Relaxed crystal structures

La3Si2 (R-3), relaxed in r2SCAN:
{"group": "R-3", "cell": {"a": 9.529, "c": 17.031}, "sites": [["La", "3a", 0, 0, 0], ["La", "6c", 0, 0, 0.2159], ["La", "18f", 0.0305, 0.261, 0.595], ["Si", "18f", 0.0324, 0.592, 0.5576]]}

Ca3Ge2 (R-3), relaxed in r2SCAN:
{"group": "R-3", "cell": {"a": 9.217, "c": 17.09}, "sites": [["Ca", "3a", 0, 0, 0], ["Ca", "6c", 0, 0, 0.1986], ["Ca", "18f", 0.0173, 0.2752, 0.5936], ["Ge", "18f", 0.0208, 0.6004, 0.5659]]}

Ca3Ir2 (R-3), relaxed in r2SCAN:
{"group": "R-3", "cell": {"a": 8.845, "c": 16.327}, "sites": [["Ca", "3a", 0, 0, 0], ["Ca", "6c", 0, 0, 0.2043], ["Ca", "18f", 0.0144, 0.2652, 0.5935], ["Ir", "18f", 0.0171, 0.5966, 0.5627]]}

Y3Si2 (R-3), relaxed in r2SCAN:
{"group": "R-3", "cell": {"a": 8.616, "c": 17.623}, "sites": [["Y", "3a", 0, 0, 0], ["Y", "6c", 0, 0, 0.1871], ["Y", "18f", 0.0012, 0.2589, 0.5896], ["Si", "18f", 0.0177, 0.6217, 0.5763]]}

Y3Ge2 (R-3), relaxed in PBEsol:
{"group": "R-3", "cell": {"a": 8.581, "c": 17.425}, "sites": [["Y", "3a", 0, 0, 0], ["Y", "6c", 0, 0, 0.1888], ["Y", "18f", 0.0007, 0.256, 0.5898], ["Ge", "18f", 0.0182, 0.6213, 0.5762]]}

Pr3Si2 (R-3), relaxed in PBEsol:
{"group": "R-3", "cell": {"a": 9.162, "c": 16.67}, "sites": [["Pr", "3a", 0, 0, 0], ["Pr", "6c", 0, 0, 0.2126], ["Pr", "18f", 0.0229, 0.2571, 0.5955], ["Si", "18f", 0.0304, 0.5974, 0.5597]]}

La3Ge2 (R-3), relaxed in PBEsol:
{"group": "R-3", "cell": {"a": 9.095, "c": 18.245}, "sites": [["La", "3a", 0, 0, 0], ["La", "6c", 0, 0, 0.2012], ["La", "18f", -0.0035, 0.2666, 0.5909], ["Ge", "18f", 0.0255, 0.6316, 0.5735]]}

La3Ge2 (R-3), relaxed in r2SCAN:
{"group": "R-3", "cell": {"a": 9.218, "c": 18.813}, "sites": [["La", "3a", 0, 0, 0], ["La", "6c", 0, 0, 0.1969], ["La", "18f", -0.0013, 0.2666, 0.5896], ["Ge", "18f", 0.022, 0.6313, 0.5765]]}

Ca3Pt2 (P4/mbm), relaxed in r2SCAN:
{"group": "P4/mbm", "cell": {"a": 7.662, "c": 4.15}, "sites": [["Ca", "2a", 0, 0, 0], ["Ca", "4h", 0.1625, 0.6625, 0.5], ["Pt", "4g", 0.3719, 0.8719, 0]]}

Ca3Pt2 (C2/m), relaxed in r2SCAN:
{"group": "C2/m", "cell": {"a": 14.009, "b": 4.156, "c": 9.367, "beta": 110.3}, "sites": [["Ca", "4i", 0.1302, 0, 1.0001], ["Ca", "4i", 0.3944, 0, 0.3132], ["Ca", "4i", 0.142, 0, 0.3811], ["Pt", "4i", 0.5377, 0, 0.1533], ["Pt", "4i", 0.746, 0, 0.2543]]}
